Relaxed crystal structures

Mg2RuCl6 (C2/m), relaxed in r2SCAN:
{"group": "C2/m", "cell": {"a": 6.206, "b": 10.746, "c": 6.388, "beta": 108.79}, "sites": [["Ru", "2a", 0, 0, 0], ["Mg", "4g", 0, 0.3335, 0], ["Cl", "4i", 0.7513, 0, 0.2238], ["Cl", "8j", 0.2356, 0.1615, 0.224]]}

Mg2RuCl6 (C2/m), relaxed in r2SCANh:
{"group": "C2/m", "cell": {"a": 6.202, "b": 10.739, "c": 6.388, "beta": 108.79}, "sites": [["Ru", "2a", 0, 0, 0], ["Mg", "4g", 0, 0.3335, 0], ["Cl", "4i", 0.7509, 0, 0.2233], ["Cl", "8j", 0.2357, 0.1617, 0.2235]]}

Mg2RuBr6 (P-31m), relaxed in r2SCAN:
{"group": "P-31m", "cell": {"a": 6.561, "c": 6.501}, "sites": [["Ru", "1a", 0, 0, 0], ["Mg", "2c", "1/3", "2/3", 0], ["Br", "6k", 0.3196, 0, 0.2251]]}

Mg2RuF6 (P42/mnm), relaxed in r2SCAN:
{"group": "P4_2/mnm", "cell": {"a": 4.708, "c": 9.307}, "sites": [["Ru", "2a", 0, 0, 0], ["Mg", "4e", 0, 0, 0.3331], ["F", "4f", 0.3136, 0.3136, 0], ["F", "8j", 0.2985, 0.2985, 0.3252]]}

Ca2RuCl6 (C2/m), relaxed in r2SCAN:
{"group": "C2/m", "cell": {"a": 6.672, "b": 11.539, "c": 6.431, "beta": 110.25}, "sites": [["Ru", "2a", 0, 0, 0], ["Ca", "4g", 0, 0.3334, 0], ["Cl", "4i", 0.7778, 0, 0.2315], ["Cl", "8j", 0.2274, 0.1496, 0.2341]]}

RuZn2H6 (Fm-3m), relaxed in r2SCAN:
{"group": "Fm-3m", "cell": {"a": 6.457}, "sites": [["Zn", "8c", 0.25, 0.25, 0.25], ["Ru", "4a", 0, 0, 0], ["H", "24e", 0.2563, 0, 0]]}

RuZn2H6 (R-3), relaxed in r2SCAN:
{"group": "R-3", "cell": {"a": 4.543, "c": 14.034}, "sites": [["Ru", "3a", 0, 0, 0], ["Zn", "6c", 0, 0, 0.2973], ["H", "18f", 0.2716, -0.0033, 0.9177]]}

RuP2O6 (C2/c), relaxed in r2SCAN:
{"group": "C2/c", "cell": {"a": 11.653, "b": 8.338, "c": 10.003, "beta": 117}, "sites": [["Ru", "4e", 0, 0.0584, 0.25], ["Ru", "4d", 0.25, 0.25, 0.5], ["P", "8f", 0.9877, 0.2632, 0.5214], ["P", "8f", 0.1938, 0.5086, 0.6936], ["O", "8f", 0.2019, 0.083, 0.3245], ["O", "8f", 0.0468, 0.245, 0.414], ["O", "8f", 0.9621, 0.1227, 0.591], ["O", "8f", 0.8544, 0.3556, 0.4331], ["O", "8f", 0.0729, 0.3922, 0.6458], ["O", "8f", 0.2293, 0.5715, 0.8441]]}

RuCd2H6 (R-3), relaxed in r2SCANh:
{"group": "R-3", "cell": {"a": 4.857, "c": 12.181}, "sites": [["Ru", "3a", 0, 0, 0], ["Cd", "6c", 0, 0, 0.2507], ["H", "18f", 0.3134, 0.0847, 0.9192]]}

RuBe2H6 (R-3), relaxed in r2SCAN:
{"group": "R-3", "cell": {"a": 4.158, "c": 13.914}, "sites": [["Ru", "3a", 0, 0, 0], ["Be", "6c", 0, 0, 0.3324], ["H", "18f", 0.3174, -0.0004, 0.9253]]}

RuBe2H6 (R-3), relaxed in r2SCANh:
{"group": "R-3", "cell": {"a": 4.153, "c": 13.924}, "sites": [["Ru", "3a", 0, 0, 0], ["Be", "6c", 0, 0, 0.3324], ["H", "18f", 0.3172, -0.0004, 0.9255]]}

RuBe2H6 (C2/m), relaxed in r2SCAN:
{"group": "C2/m", "cell": {"a": 4.439, "b": 9.492, "c": 4.084, "beta": 105.11}, "sites": [["Ru", "2a", 0, 0, 0], ["Be", "4i", 0.7288, 0, 0.3812], ["H", "4i", 0.353, 0, 0.2788], ["H", "8j", 0.8366, 0.1268, 0.1931]]}

RuBe2H6 (C2/m), relaxed in r2SCAN:
{"group": "C2/m", "cell": {"a": 4.165, "b": 7.191, "c": 5.033, "beta": 111.84}, "sites": [["Ru", "2a", 0, 0, 0], ["Be", "4g", 0, 0.3337, 0], ["H", "4i", 0.7812, 0, 0.2213], ["H", "8j", 0.2579, 0.159, 0.2233]]}
